Relaxed structures from a DFT study of atomic Cl adsorbed on Ru(0001) precovered with 23.6 B per nm²

They can include metastable forms and reference structures, such as a clean host or a free molecule. Learned potentials proposed many of the starting structures, and made any amorphous part.

A slab (B24ClRu64), relaxed in rev-vdW-DF2 with the first 32 atoms held:
89
Lattice="10.8425 0 0 -5.4212 9.3898 0 0 0 25" pbc="T T F"
Ru 0 1.565 6
Ru 2.711 1.565 6
Ru 5.421 1.565 6
Ru 8.132 1.565 6
Ru -1.355 3.912 6
Ru 1.355 3.912 6
Ru 4.066 3.912 6
Ru 6.777 3.912 6
Ru -2.711 6.26 6
Ru 0 6.26 6
Ru 2.711 6.26 6
Ru 5.421 6.26 6
Ru -4.066 8.607 6
Ru -1.355 8.607 6
Ru 1.355 8.607 6
Ru 4.066 8.607 6
Ru 1.355 0.783 8.138
Ru 4.066 0.783 8.138
Ru 6.777 0.783 8.138
Ru 9.487 0.783 8.138
Ru 0 3.13 8.138
Ru 2.711 3.13 8.138
Ru 5.421 3.13 8.138
Ru 8.132 3.13 8.138
Ru -1.355 5.477 8.138
Ru 1.355 5.477 8.138
Ru 4.066 5.477 8.138
Ru 6.777 5.477 8.138
Ru -2.711 7.825 8.138
Ru 0 7.825 8.138
Ru 2.711 7.825 8.138
Ru 5.421 7.825 8.138
Ru 2.69 1.574 10.24
Ru 5.383 1.592 10.205
Ru 8.16 1.573 10.241
Ru -1.357 3.88 10.245
Ru 6.806 3.904 10.247
Ru -2.729 6.247 10.245
Ru 0.001 6.29 10.241
Ru 2.703 6.289 10.224
Ru 5.455 6.274 10.246
Ru -1.348 8.596 10.231
Ru 0.004 1.568 10.261
Ru 1.384 3.906 10.298
Ru 4.041 3.911 10.256
Ru -4.041 8.602 10.289
Ru 1.395 8.584 10.262
Ru 4.053 8.612 10.303
Ru 4.08 0.78 12.335
Ru 6.722 0.779 12.262
Ru 5.376 3.113 12.33
Ru -1.358 5.513 12.34
Ru 1.328 5.479 12.346
Ru 4.068 5.481 12.319
Ru 9.558 0.748 12.442
Ru 1.37 0.811 12.394
Ru 0.016 3.136 12.394
Ru -0.005 7.854 12.404
Ru 6.712 5.476 12.512
Ru -2.722 7.835 12.547
Ru 5.501 7.795 12.483
Ru 8.088 3.06 12.594
Ru 2.704 3.212 12.736
Ru 2.682 7.886 12.73
B 8.072 1.376 13.748
B 2.688 6.101 13.796
B -1.281 3.886 13.887
B 2.683 1.498 13.981
B 6.496 3.882 14.005
B -1.237 6.95 14.032
B 4.448 8.557 13.972
B -1.324 8.619 14.076
B 5.334 0.415 14.194
B 4.306 2.039 14.245
B 8.005 4.562 14.171
B -2.974 6.347 14.153
B 6.953 0.053 14.257
B 0.173 4.562 14.298
B 3.506 4.615 14.275
B 1.8 4.671 14.308
B -3.07 9.273 14.313
B 5.17 5.167 14.366
B 6.005 6.554 14.351
B -4.045 7.978 14.351
B 3.165 9.326 14.471
B 4.925 3.535 14.559
B -1.446 5.419 14.64
B 3.806 0.609 15.184
Cl 3.74 0.596 16.972

A slab (B24ClRu64), relaxed in rev-vdW-DF2 with the first 32 atoms held:
89
Lattice="10.8425 0 0 -5.4212 9.3898 0 0 0 25" pbc="T T F"
Ru 0 1.565 6
Ru 2.711 1.565 6
Ru 5.421 1.565 6
Ru 8.132 1.565 6
Ru -1.355 3.912 6
Ru 1.355 3.912 6
Ru 4.066 3.912 6
Ru 6.777 3.912 6
Ru -2.711 6.26 6
Ru 0 6.26 6
Ru 2.711 6.26 6
Ru 5.421 6.26 6
Ru -4.066 8.607 6
Ru -1.355 8.607 6
Ru 1.355 8.607 6
Ru 4.066 8.607 6
Ru 1.355 0.783 8.138
Ru 4.066 0.783 8.138
Ru 6.777 0.783 8.138
Ru 9.487 0.783 8.138
Ru 0 3.13 8.138
Ru 2.711 3.13 8.138
Ru 5.421 3.13 8.138
Ru 8.132 3.13 8.138
Ru -1.355 5.477 8.138
Ru 1.355 5.477 8.138
Ru 4.066 5.477 8.138
Ru 6.777 5.477 8.138
Ru -2.711 7.825 8.138
Ru 0 7.825 8.138
Ru 2.711 7.825 8.138
Ru 5.421 7.825 8.138
Ru 5.396 1.596 10.229
Ru 8.117 1.58 10.202
Ru -1.358 3.879 10.247
Ru 6.811 3.897 10.236
Ru -0.005 6.287 10.237
Ru 2.701 6.286 10.209
Ru 5.444 6.266 10.23
Ru 0.032 1.574 10.251
Ru 2.686 1.568 10.251
Ru 1.39 3.914 10.278
Ru 4.048 3.908 10.275
Ru -2.714 6.259 10.253
Ru -4.044 8.618 10.306
Ru -1.355 8.591 10.283
Ru 1.387 8.577 10.282
Ru 4.051 8.586 10.275
Ru 9.534 0.742 12.318
Ru 6.737 0.755 12.289
Ru 1.35 5.498 12.339
Ru 4.116 5.481 12.335
Ru 4.076 0.81 12.364
Ru 0.05 3.137 12.366
Ru 5.388 3.114 12.377
Ru -1.346 5.496 12.351
Ru 5.484 7.764 12.42
Ru 6.747 5.471 12.451
Ru -2.719 7.792 12.546
Ru 0.018 7.851 12.505
Ru 1.275 0.783 12.551
Ru 8.117 3.043 12.576
Ru 2.707 3.249 12.666
Ru 2.731 7.886 12.685
B 8.114 1.349 13.725
B 2.75 6.102 13.789
B 2.702 1.621 13.942
B -1.21 3.816 13.872
B 6.532 3.937 13.969
B 5.046 9.18 14.023
B -1.238 6.909 14.075
B -1.297 8.582 14.119
B 5.585 0.104 14.185
B 4.134 2.539 14.172
B 8.09 4.465 14.198
B -4.27 8.419 14.236
B 0.249 4.522 14.277
B 3.633 4.534 14.271
B 1.877 4.71 14.304
B 5.299 5.335 14.252
B -2.853 6.215 14.253
B 1.788 9.323 14.255
B 3.458 9.332 14.328
B -2.88 9.361 14.295
B 6.307 6.679 14.355
B -1.359 5.336 14.646
B 4.033 0.811 14.651
B 5.099 3.737 15.013
Cl 5.437 3.408 16.758
